Relaxed point defects in SrWO4 (I41/a)

Each is one defect in a periodic cell, named by the atoms that it adds and removes. Nearby atoms may have rearranged, and its site needn't be the most stable one. Unless it was free, the lattice is the bulk crystal's, which may come from another functional.

Sr in place of one W atom (O40Sr11W9, charge -3, atomic moments summing to 0.8 μB), loosely relaxed in r2SCAN+rVV10:
60
Lattice="-8.1062 -2.7021 5.9199 -8.1062 -2.7021 -5.9199 2.7021 -8.1062 5.9199" pbc="T T T"
O -6.106 -2.733 -3.47
O -7.395 -5.095 -2.183
Sr -5.49 -6.675 -1.457
W -8.255 -3.819 -1.201
O -4.007 -4.771 -0.495
O -6.857 -8.637 -0.414
O -9.307 -5.1 -0.369
O -6.82 -3.083 -0.343
O -9.401 -7.564 0.501
O -4.021 -7.458 0.503
O -12.212 -5.943 0.502
O -3.929 -2.105 0.451
O -1.38 -0.649 0.504
O -6.74 -5.985 0.609
Sr -10.772 -9.422 1.372
Sr -10.846 -4.089 1.382
Sr -5.403 -9.457 1.478
W -8.108 -6.777 1.46
W -2.722 -6.753 1.497
W -13.506 -6.734 1.456
W -2.681 -1.354 1.496
Sr -5.366 -4.1 1.572
O -8.878 -10.792 2.344
O -1.928 -8.123 2.344
O -7.402 -8.078 2.45
O -12.758 -7.983 2.503
O -8.859 -5.529 2.504
O -3.51 -5.458 2.452
O -1.895 -2.648 2.455
O -6.778 -2.682 2.941
O -11.782 -10.874 3.296
O -1.049 -5.557 3.325
O -4.356 -2.551 3.326
O -6.223 -10.911 3.368
O -10.092 -8.061 3.447
O -4.581 -8.002 3.368
O -11.524 -5.45 3.45
O -6.121 -5.724 3.737
W -11.043 -12.306 4.156
W 0.238 -6.604 4.152
Sr -8.186 -9.541 4.409
Sr -2.621 -9.371 4.411
W -10.807 -6.756 4.437
Sr -2.701 -4.058 4.439
Sr -8.018 -4.139 4.465
W -5.249 -6.992 4.724
O -9.767 -11.444 5.137
O -1.035 -7.47 5.136
O -9.502 -6.041 5.427
O -12.056 -12.978 5.505
O -4.208 -5.699 5.548
O -6.687 -7.729 5.582
O -6.733 -10.78 5.931
O -4.073 -8.14 5.931
O -9.579 -8.707 6.37
O -6.772 -4.825 6.531
Sr -5.406 -9.455 7.395
Sr -8.141 -6.718 7.498
O -6.722 -8.128 8.863
O -7.128 -10.742 9.215

W in place of one O atom (O39Sr10W11, charge +2), loosely relaxed in r2SCAN+rVV10:
60
Lattice="-8.1062 -2.7021 5.9199 -8.1062 -2.7021 -5.9199 2.7021 -8.1062 5.9199" pbc="T T T"
O -6.196 -2.894 -3.408
O -7.293 -5.488 -2.431
W -8.247 -4.12 -1.729
Sr -5.464 -6.801 -1.475
O -3.806 -4.925 -0.573
O -6.819 -3.384 -0.599
O -6.849 -8.671 -0.46
O -9.581 -4.683 -0.496
O -9.358 -7.472 0.548
O -4.051 -7.431 0.495
O -12.294 -6.024 0.516
O -3.796 -2.163 0.602
O -1.397 -0.495 0.572
O -7.084 -5.743 0.684
W -8.152 -3.824 0.819
Sr -10.784 -9.464 1.423
Sr -5.335 -9.399 1.464
W -13.519 -6.861 1.517
W -2.72 -6.723 1.459
Sr -5.119 -4.101 1.452
Sr -11.194 -4.035 1.483
W -2.615 -1.271 1.599
W -8.24 -6.762 1.7
O -8.911 -5.064 2.307
O -8.933 -10.837 2.514
O -12.652 -8.09 2.509
O -2.076 -8.051 2.457
O -7.259 -8.024 2.46
O -3.422 -5.433 2.481
O -1.689 -2.388 2.716
O -11.819 -11.132 3.17
O -9.711 -7.604 3.215
O -6.163 -10.727 3.425
O -6.266 -5.502 3.437
O -0.849 -5.532 3.434
O -4.575 -2.696 3.434
O -4.64 -7.996 3.488
O -11.586 -5.389 3.56
W -10.865 -12.212 4.296
W 0.059 -6.765 4.382
W -10.721 -6.665 4.428
Sr -8.037 -9.46 4.476
Sr -2.718 -9.436 4.484
W -5.447 -6.742 4.462
Sr -2.681 -4.092 4.485
Sr -8.122 -4.033 4.525
O -9.71 -11.299 5.298
O -12.08 -12.958 5.354
O -1.233 -7.482 5.407
O -6.678 -7.578 5.454
O -4.163 -5.975 5.455
O -9.506 -5.927 5.493
O -9.492 -8.735 6.396
O -6.685 -4.923 6.438
O -6.572 -10.351 6.529
O -4.031 -8.802 6.487
Sr -8.049 -6.883 7.451
W -5.185 -9.505 7.633
O -6.348 -8.536 8.677
O -7.396 -10.893 9.417

W in place of one O atom (O39Sr10W11, charge +4), loosely relaxed in r2SCAN+rVV10:
60
Lattice="-8.1062 -2.7021 5.9199 -8.1062 -2.7021 -5.9199 2.7021 -8.1062 5.9199" pbc="T T T"
O -6.384 -3.191 -3.285
O -7.398 -5.565 -2.41
W -7.944 -3.979 -1.784
Sr -5.467 -6.756 -1.446
O -3.749 -4.937 -0.647
O -9.42 -4.482 -0.599
O -6.757 -8.638 -0.501
O -6.643 -3.312 -0.521
O -3.869 -2.119 0.45
O -4.081 -7.401 0.487
O -9.237 -7.263 0.617
O -12.356 -5.988 0.613
O -6.986 -5.638 0.833
W -8.104 -3.856 0.789
Sr -10.654 -9.322 1.424
W -2.72 -6.745 1.438
Sr -4.976 -4.069 1.357
Sr -5.288 -9.406 1.465
W -13.546 -6.963 1.504
Sr -11.178 -3.969 1.457
W -2.692 -1.247 1.49
W -8.112 -6.757 1.865
O -8.858 -4.886 2.248
O -7.288 -8.239 2.306
O -2.161 -8.112 2.441
O -3.349 -5.413 2.445
O -9.044 -10.921 2.522
O -12.627 -8.152 2.47
O -1.924 -2.484 2.527
O -9.567 -7.465 3.246
O -6.141 -10.727 3.385
O -0.831 -5.528 3.515
O -11.578 -5.348 3.508
O -4.744 -2.928 3.518
O -4.759 -7.97 3.629
O -6.756 -5.976 3.639
W -10.931 -12.337 4.282
Sr -8.047 -9.6 4.441
W -10.706 -6.591 4.41
Sr -2.662 -9.354 4.502
W 0.069 -6.743 4.467
Sr -2.621 -3.999 4.479
Sr -8.185 -4.004 4.578
W -5.535 -6.826 4.704
O -9.768 -11.359 5.211
O -12.095 -13.03 5.424
O -4.197 -5.841 5.363
O -1.182 -7.496 5.522
O -9.549 -5.852 5.528
O -6.427 -7.943 5.894
O -9.439 -8.838 6.392
O -3.961 -8.48 6.415
O -6.612 -5.127 6.358
O -6.483 -10.391 6.486
O 1.303 -8.548 6.479
W -5.313 -9.115 7.379
Sr -8.236 -6.856 7.472
O -6.317 -8.223 8.533
O -3.874 -8.791 8.951
O -7.361 -10.757 9.373

W in place of one O atom (O39Sr10W11, charge -2), loosely relaxed in r2SCAN+rVV10:
60
Lattice="-8.1062 -2.7021 5.9199 -8.1062 -2.7021 -5.9199 2.7021 -8.1062 5.9199" pbc="T T T"
O -6.232 -2.735 -3.467
O -7.13 -5.325 -2.652
W -8.28 -4.17 -1.768
Sr -5.437 -6.772 -1.494
O -6.893 -3.277 -0.724
O -9.559 -4.981 -0.625
O -6.9 -8.649 -0.38
O -3.838 -4.882 -0.437
O -6.877 -5.869 0.273
O -4.042 -7.485 0.529
O -12.391 -6.106 0.529
O -1.34 -0.525 0.522
O -9.437 -7.464 0.614
O -3.732 -2.104 0.555
W -8.103 -4.146 0.724
Sr -10.806 -9.433 1.469
Sr -5.419 -9.375 1.507
W -2.719 -6.737 1.468
W -8.121 -6.59 1.491
Sr -11.134 -4.097 1.479
Sr -5.186 -3.96 1.507
W -13.636 -6.843 1.578
W -2.557 -1.252 1.589
O -8.87 -10.754 2.417
O -9.155 -5.207 2.356
O -12.694 -8.083 2.486
O -2.003 -8.021 2.479
O -3.44 -5.439 2.464
O -1.689 -2.483 2.626
O -7.083 -7.555 2.727
O -6.332 -10.779 3.381
O -4.575 -8.055 3.441
O -9.935 -7.93 3.417
O -0.827 -5.451 3.439
O -4.516 -2.577 3.434
O -11.581 -10.671 3.501
O -11.693 -5.492 3.548
O -6.052 -5.261 3.552
W -10.923 -12.146 4.313
W -5.512 -6.797 4.337
Sr -8.095 -4.016 4.349
W 0.062 -6.713 4.38
Sr -8.079 -9.457 4.49
Sr -2.757 -9.445 4.528
W -10.758 -6.723 4.452
Sr -2.792 -4.165 4.517
O -9.63 -11.368 5.328
O -12.158 -12.891 5.362
O -6.689 -7.582 5.446
O -1.263 -7.42 5.362
O -4.2 -6.186 5.41
O -9.458 -5.966 5.422
O -9.488 -8.72 6.425
O -6.757 -4.869 6.424
O -6.612 -10.531 6.642
O -3.815 -8.984 6.768
Sr -8.018 -6.865 7.428
W -5.224 -9.645 7.659
O -6.316 -8.553 8.735
O -7.426 -10.878 9.462

W in place of one O atom (O39Sr10W11, charge -4), loosely relaxed in r2SCAN+rVV10:
60
Lattice="-8.1062 -2.7021 5.9199 -8.1062 -2.7021 -5.9199 2.7021 -8.1062 5.9199" pbc="T T T"
O -6.25 -2.721 -3.514
O -7.183 -5.385 -2.613
W -8.288 -4.154 -1.743
Sr -5.577 -6.769 -1.349
O -6.839 -3.361 -0.698
O -9.794 -4.66 -0.621
O -6.849 -8.921 -0.522
O -3.902 -4.935 -0.471
O -3.785 -7.589 0.415
O -9.218 -7.35 0.457
O -12.389 -6.116 0.512
O -3.778 -2.159 0.504
O -1.336 -0.661 0.547
W -8.235 -4.116 0.721
O -6.2 -6.933 1.021
Sr -10.754 -9.351 1.403
Sr -5.414 -9.318 1.413
W -7.941 -6.407 1.428
Sr -11.195 -4.072 1.413
W -2.657 -6.747 1.48
Sr -5.267 -4.063 1.474
W -13.644 -6.843 1.56
W -2.624 -1.31 1.571
O -8.798 -10.687 2.33
O -3.415 -5.384 2.346
O -9.257 -5.139 2.33
O -12.74 -8.069 2.51
O -2.022 -8.039 2.55
O -1.697 -2.454 2.666
O -4.452 -2.499 3.232
O -11.909 -10.795 3.265
O -10.048 -8.028 3.43
O -4.713 -7.931 3.37
O -7.354 -6.853 3.368
O -0.923 -5.518 3.395
O -6.207 -10.655 3.479
O -11.771 -5.518 3.514
O -5.728 -4.941 3.787
W -11.032 -12.213 4.109
W 0.006 -6.812 4.295
Sr -8.117 -4.219 4.294
W -10.838 -6.766 4.411
W -5.576 -6.679 4.369
Sr -2.869 -9.439 4.498
Sr -7.989 -9.328 4.496
Sr -2.822 -4.13 4.488
O -9.755 -11.247 4.992
O -12.131 -13.011 5.272
O -1.278 -7.509 5.349
O -4.107 -6.202 5.399
O -9.543 -6.07 5.431
O -6.494 -7.573 5.664
O -6.78 -4.897 6.449
O -9.381 -8.803 6.458
O -6.478 -10.287 6.727
O -3.801 -8.937 6.684
Sr -8.003 -6.907 7.473
W -5.081 -9.473 7.814
O -6.414 -8.524 8.775
O -7.495 -10.977 9.394

W in place of one O atom (O39Sr10W11, charge +3, atomic moments summing to 0.8 μB), loosely relaxed in r2SCAN+rVV10:
60
Lattice="-8.1062 -2.7021 5.9199 -8.1062 -2.7021 -5.9199 2.7021 -8.1062 5.9199" pbc="T T T"
O -6.382 -3.12 -3.296
O -7.373 -5.536 -2.403
W -8.025 -4 -1.725
Sr -5.474 -6.75 -1.434
O -3.77 -4.937 -0.612
O -9.423 -4.624 -0.559
O -6.767 -8.655 -0.5
O -6.669 -3.273 -0.532
O -4.066 -7.441 0.48
O -3.864 -2.137 0.454
O -1.39 -0.474 0.549
O -9.27 -7.306 0.58
O -12.366 -5.993 0.601
O -6.964 -5.696 0.762
W -8.061 -3.756 0.821
Sr -10.659 -9.322 1.439
W -2.718 -6.752 1.432
Sr -5.029 -4.084 1.403
Sr -11.144 -4.013 1.443
Sr -5.338 -9.409 1.48
W -13.557 -6.931 1.533
W -2.683 -1.267 1.488
W -8.129 -6.712 1.778
O -8.866 -4.958 2.272
O -7.308 -8.168 2.368
O -2.115 -8.108 2.425
O -9.026 -10.926 2.514
O -12.645 -8.138 2.489
O -3.387 -5.459 2.463
O -1.911 -2.509 2.521
O -9.654 -7.553 3.237
O -6.203 -10.757 3.405
O -0.837 -5.535 3.495
O -11.595 -5.387 3.493
O -4.715 -2.866 3.515
O -4.718 -8.005 3.617
O -6.618 -5.908 3.643
W -10.928 -12.289 4.278
Sr -8.073 -9.546 4.436
W 0.064 -6.752 4.449
W -10.718 -6.626 4.406
Sr -2.65 -9.374 4.485
Sr -8.15 -4.017 4.527
Sr -2.624 -4.003 4.48
W -5.476 -6.837 4.691
O -9.761 -11.331 5.226
O -12.109 -12.99 5.397
O -4.148 -5.86 5.374
O -1.179 -7.496 5.514
O -9.522 -5.877 5.485
O -6.422 -7.917 5.885
O -9.46 -8.788 6.39
O -3.944 -8.476 6.398
O -6.616 -5.089 6.381
O -6.522 -10.359 6.518
W -5.307 -9.084 7.374
Sr -8.209 -6.838 7.473
O -6.326 -8.251 8.57
O -3.841 -8.69 8.958
O -7.381 -10.792 9.382

W in place of one O atom (O39Sr10W11, charge +1, atomic moments summing to 0.8 μB), loosely relaxed in r2SCAN+rVV10:
60
Lattice="-8.1062 -2.7021 5.9199 -8.1062 -2.7021 -5.9199 2.7021 -8.1062 5.9199" pbc="T T T"
O -6.234 -2.856 -3.405
O -7.265 -5.456 -2.479
W -8.192 -4.1 -1.727
Sr -5.445 -6.794 -1.457
O -6.814 -3.282 -0.656
O -9.506 -4.835 -0.551
O -3.834 -4.924 -0.514
O -6.863 -8.656 -0.427
O -4.027 -7.475 0.508
O -12.309 -6.022 0.52
O -3.802 -2.115 0.549
O -1.381 -0.512 0.543
O -9.367 -7.503 0.574
O -6.985 -5.797 0.585
W -8.112 -3.951 0.801
Sr -10.805 -9.459 1.475
Sr -5.368 -9.408 1.49
W -13.55 -6.83 1.527
W -2.712 -6.73 1.465
Sr -11.117 -4.05 1.514
Sr -5.119 -4.029 1.463
W -8.186 -6.743 1.632
W -2.609 -1.274 1.579
O -8.982 -5.194 2.354
O -8.914 -10.831 2.497
O -12.705 -8.083 2.5
O -2.03 -8.027 2.479
O -3.435 -5.449 2.484
O -7.232 -7.932 2.559
O -1.761 -2.498 2.619
O -9.84 -7.801 3.282
O -11.66 -10.925 3.382
O -6.267 -10.795 3.374
O -0.817 -5.497 3.445
O -6.217 -5.442 3.43
O -4.601 -2.613 3.439
O -4.622 -8.008 3.482
O -11.634 -5.47 3.519
W -10.827 -12.143 4.398
W -10.749 -6.722 4.421
W -5.447 -6.739 4.428
W 0.046 -6.747 4.407
Sr -8.07 -9.456 4.468
Sr -2.697 -9.417 4.498
Sr -2.702 -4.09 4.482
Sr -8.114 -4.014 4.482
O -12.097 -12.921 5.382
O -9.619 -11.313 5.417
O -6.672 -7.554 5.448
O -1.256 -7.442 5.419
O -9.488 -5.955 5.42
O -4.173 -6 5.442
O -6.618 -10.417 6.401
O -9.493 -8.709 6.415
O -6.706 -4.882 6.431
O -3.996 -8.794 6.557
Sr -8.072 -6.837 7.428
W -5.338 -9.513 7.476
O -6.305 -8.539 8.678
O -7.419 -10.882 9.444

W in place of one O atom (O39Sr10W11, charge +5, atomic moments summing to 0.9 μB), loosely relaxed in r2SCAN+rVV10:
60
Lattice="-8.1062 -2.7021 5.9199 -8.1062 -2.7021 -5.9199 2.7021 -8.1062 5.9199" pbc="T T T"
O -6.341 -3.079 -3.27
O -7.269 -5.45 -2.667
W -7.855 -3.932 -1.958
Sr -5.455 -6.753 -1.475
O -9.104 -4.526 -0.682
O -3.766 -4.923 -0.629
O -6.75 -8.603 -0.51
O -14.739 -4.942 -0.457
O -6.758 -3.341 -0.55
O -4.066 -7.412 0.426
O -3.896 -2.105 0.448
O -12.33 -6.02 0.621
O -9.297 -7.169 0.715
O -7.008 -5.653 0.922
W -8.116 -3.886 0.955
Sr -5.269 -9.373 1.407
Sr -10.665 -9.329 1.422
W -2.733 -6.734 1.401
Sr -4.996 -4.056 1.365
W -13.533 -6.944 1.529
Sr -11.222 -3.947 1.494
W -2.705 -1.254 1.491
W -8.108 -6.802 1.957
O -7.322 -8.325 2.23
O -2.194 -8.088 2.433
O -3.368 -5.42 2.422
O -8.856 -4.787 2.355
O -9.076 -10.948 2.532
O -12.591 -8.118 2.483
O -1.934 -2.502 2.52
O -6.184 -10.806 3.219
O -9.525 -7.444 3.327
O -0.81 -5.474 3.52
O -11.582 -5.341 3.52
O -4.748 -2.957 3.533
O -4.819 -8.035 3.626
O -6.851 -6.069 3.676
W -10.909 -12.354 4.289
Sr -8.05 -9.629 4.439
W -10.716 -6.569 4.447
Sr -2.652 -9.307 4.512
W 0.071 -6.708 4.466
Sr -2.636 -4.04 4.475
W -5.559 -6.876 4.71
Sr -8.172 -3.984 4.653
O -9.708 -11.402 5.208
O -4.201 -5.9 5.325
O -1.2 -7.441 5.509
O -9.586 -5.809 5.573
O -6.433 -7.986 5.911
O -9.439 -8.842 6.365
O -3.983 -8.516 6.433
O -6.572 -5.112 6.365
O -6.507 -10.435 6.529
O 1.258 -8.516 6.468
W -5.335 -9.137 7.399
Sr -8.257 -6.881 7.428
O -6.321 -8.191 8.519
O -3.909 -8.846 8.975
O -7.361 -10.722 9.37

W in place of one O atom (O39Sr10W11, charge -1, atomic moments summing to 0.8 μB), loosely relaxed in r2SCAN+rVV10:
60
Lattice="-8.1062 -2.7021 5.9199 -8.1062 -2.7021 -5.9199 2.7021 -8.1062 5.9199" pbc="T T T"
O -6.237 -2.769 -3.441
O -7.192 -5.378 -2.597
W -8.244 -4.141 -1.754
Sr -5.447 -6.782 -1.475
O -6.861 -3.318 -0.691
O -9.542 -4.952 -0.625
O -3.828 -4.899 -0.461
O -6.893 -8.655 -0.401
O -6.869 -5.874 0.375
O -4.011 -7.496 0.507
O -12.356 -6.083 0.527
O -1.354 -0.512 0.527
O -9.406 -7.488 0.585
O -3.766 -2.09 0.554
W -8.088 -4.178 0.762
Sr -10.82 -9.449 1.458
Sr -5.409 -9.374 1.499
W -2.709 -6.735 1.466
W -8.158 -6.644 1.548
Sr -11.113 -4.092 1.522
Sr -5.171 -3.966 1.475
W -13.608 -6.831 1.56
W -2.578 -1.246 1.582
O -8.868 -10.756 2.444
O -9.114 -5.214 2.398
O -12.717 -8.088 2.49
O -2.004 -8.012 2.49
O -3.448 -5.441 2.455
O -1.714 -2.471 2.62
O -7.101 -7.629 2.719
O -6.295 -10.774 3.388
O -4.578 -8.038 3.438
O -9.912 -7.897 3.367
O -0.834 -5.456 3.438
O -4.543 -2.534 3.412
O -11.565 -10.727 3.492
O -11.697 -5.49 3.546
O -6.101 -5.28 3.499
W -5.504 -6.774 4.329
W -10.862 -12.115 4.373
W -10.754 -6.723 4.436
W 0.049 -6.717 4.38
Sr -8.1 -3.984 4.392
Sr -8.051 -9.451 4.495
Sr -2.759 -9.434 4.53
Sr -2.77 -4.141 4.495
O -12.116 -12.89 5.382
O -9.614 -11.362 5.419
O -6.684 -7.554 5.432
O -1.263 -7.433 5.372
O -4.206 -6.134 5.391
O -9.47 -5.957 5.417
O -9.482 -8.718 6.423
O -6.747 -4.858 6.431
O -6.614 -10.577 6.5
O -3.917 -8.955 6.737
Sr -8.036 -6.85 7.416
W -5.326 -9.652 7.597
O -6.326 -8.55 8.714
O -7.422 -10.865 9.439

W in place of one O atom (O39Sr10W11, charge -3, atomic moments summing to 0.8 μB), loosely relaxed in r2SCAN+rVV10:
60
Lattice="-8.1062 -2.7021 5.9199 -8.1062 -2.7021 -5.9199 2.7021 -8.1062 5.9199" pbc="T T T"
O -6.203 -2.751 -3.529
O -7.232 -5.458 -2.519
W -8.35 -4.176 -1.737
Sr -5.486 -6.786 -1.441
O -6.782 -3.43 -0.672
O -9.833 -4.625 -0.599
O -3.892 -4.95 -0.453
O -6.849 -8.859 -0.45
O -3.874 -7.587 0.431
O -9.213 -7.323 0.519
O -12.348 -6.122 0.476
O -3.785 -2.161 0.509
O -1.326 -0.656 0.544
W -8.217 -3.943 0.665
O -6.26 -6.573 0.848
Sr -10.738 -9.368 1.405
Sr -5.367 -9.384 1.405
Sr -11.226 -4.059 1.425
W -13.605 -6.854 1.518
W -2.702 -6.763 1.478
W -7.95 -6.395 1.482
Sr -5.258 -4.087 1.464
W -2.619 -1.31 1.562
O -9.186 -5.035 2.24
O -8.782 -10.698 2.344
O -3.409 -5.386 2.37
O -12.73 -8.089 2.48
O -2.075 -8.065 2.539
O -1.693 -2.422 2.695
O -11.884 -10.846 3.217
O -4.447 -2.553 3.249
O -4.766 -7.872 3.303
O -7.43 -6.895 3.293
O -10.039 -8.057 3.447
O -0.901 -5.516 3.434
O -6.109 -10.62 3.483
O -11.706 -5.546 3.509
O -5.816 -4.973 3.749
W -11.024 -12.262 4.104
W 0.039 -6.791 4.337
Sr -8.149 -4.201 4.327
W -10.815 -6.796 4.441
W -5.568 -6.665 4.385
Sr -2.841 -9.478 4.497
Sr -7.999 -9.38 4.499
Sr -2.778 -4.128 4.482
O -9.796 -11.268 5.011
O -12.136 -13.049 5.271
O -1.262 -7.486 5.373
O -4.116 -6.194 5.396
O -9.522 -6.081 5.451
O -6.543 -7.589 5.612
O -6.761 -4.926 6.444
O -9.411 -8.832 6.467
O -3.86 -8.9 6.625
O -6.545 -10.308 6.82
Sr -7.996 -6.936 7.489
W -5.052 -9.464 7.831
O -6.399 -8.551 8.815
O -7.502 -10.976 9.438

W in place of one Sr atom (O40Sr9W11, charge +4), relaxed in r2SCAN+rVV10:
60
Lattice="-8.1062 -2.7021 5.9199 -8.1062 -2.7021 -5.9199 2.7021 -8.1062 5.9199" pbc="T T T"
O -6.599 -2.455 -3.783
O -7.269 -5.001 -2.796
W -8.128 -3.831 -1.727
Sr -5.467 -6.653 -1.55
O -9.4 -4.623 -0.772
O -6.846 -3.205 -0.676
O -3.945 -4.889 -0.49
O -6.472 -8.716 -0.274
O -6.877 -5.881 0.387
O -9.163 -7.537 0.498
O -12.447 -5.973 0.505
O -3.846 -2.057 0.513
O -6.511 -10.962 0.808
O -4.297 -7.95 0.807
Sr -5.379 -3.959 1.442
W -5.401 -9.454 1.475
Sr -10.901 -9.435 1.509
W -2.742 -6.967 1.457
W -7.894 -6.801 1.488
W -13.718 -6.71 1.492
Sr -10.713 -4.074 1.508
W -2.651 -1.142 1.464
O -6.909 -8.347 2.147
O -12.8 -7.909 2.437
O -3.481 -5.699 2.446
O -8.812 -5.604 2.436
O -7.362 -2.657 2.454
O -1.916 -2.412 2.452
O -8.975 -10.931 2.564
O -1.826 -7.982 2.562
O -6.232 -5.797 3.126
O -6.141 -10.523 3.23
O -4.662 -8.391 3.227
O -9.973 -8.002 3.441
O -11.641 -5.509 3.442
O -11.653 -10.901 3.624
O -0.567 -5.456 3.721
O -4.829 -2.647 3.724
W -5.376 -6.973 4.188
W -10.806 -6.755 4.435
Sr -8.039 -4.154 4.369
Sr -2.699 -4.054 4.435
Sr -8.203 -9.518 4.498
Sr -2.596 -9.391 4.502
W -11.027 -12.182 4.677
W 0.22 -6.728 4.68
O -4.103 -6.186 5.146
O -6.657 -7.599 5.24
O -9.557 -5.922 5.428
O -12.444 -12.896 5.636
O -9.86 -11.322 5.748
O -0.957 -7.584 5.74
O -6.627 -4.924 6.306
O -6.708 -10.198 6.416
O -9.65 -8.748 6.434
O -4.093 -8.716 6.418
W -5.401 -9.457 7.395
Sr -8.125 -6.848 7.361
O -6.143 -8.149 8.372
O -7.258 -10.713 9.549

W in place of one Sr atom (O40Sr9W11, charge +3, atomic moments summing to 1 μB), relaxed in r2SCAN+rVV10:
60
Lattice="-8.1062 -2.7021 5.9199 -8.1062 -2.7021 -5.9199 2.7021 -8.1062 5.9199" pbc="T T T"
O -6.497 -2.569 -3.65
O -7.298 -5.145 -2.719
W -8.113 -3.846 -1.795
Sr -5.461 -6.67 -1.494
O -9.406 -4.554 -0.81
O -6.865 -3.213 -0.71
O -3.958 -4.864 -0.49
O -6.485 -8.724 -0.165
O -6.881 -5.89 0.428
O -9.223 -7.529 0.495
O -12.387 -5.981 0.494
O -3.859 -2.079 0.469
O -4.183 -7.85 0.679
W -2.744 -6.907 1.447
Sr -5.404 -3.947 1.437
W -2.654 -1.197 1.448
Sr -10.911 -9.458 1.514
W -5.401 -9.456 1.475
W -7.95 -6.799 1.502
W -13.66 -6.71 1.502
Sr -10.701 -4.05 1.513
O -7.007 -8.237 2.272
O -7.406 -2.683 2.448
O -8.967 -10.935 2.521
O -1.834 -7.975 2.521
O -12.778 -7.915 2.48
O -8.833 -5.595 2.481
O -3.472 -5.633 2.455
O -1.926 -2.47 2.456
O -6.133 -10.539 3.115
O -4.669 -8.373 3.115
O -6.206 -5.661 3.2
O -9.993 -8.012 3.44
O -11.618 -5.496 3.439
O -11.645 -10.92 3.659
O -0.5 -5.45 3.76
O -4.899 -2.654 3.76
W -5.392 -6.96 4.125
Sr -8.188 -9.516 4.444
Sr -2.615 -9.396 4.443
W -10.806 -6.754 4.435
Sr -8.045 -4.137 4.426
Sr -2.699 -4.052 4.435
W -11.011 -12.168 4.745
W 0.208 -6.744 4.745
O -4.098 -6.253 5.11
O -6.64 -7.594 5.21
O -9.548 -5.941 5.431
O -9.714 -11.352 5.669
O -1.09 -7.559 5.668
O -12.424 -12.89 5.754
O -6.624 -4.917 6.348
O -6.734 -10.155 6.422
O -4.07 -8.76 6.423
O -9.645 -8.727 6.388
O 1.486 -8.361 6.6
W -5.402 -9.457 7.395
Sr -8.102 -6.86 7.357
O -6.1 -8.125 8.367
O -7.265 -10.694 9.58
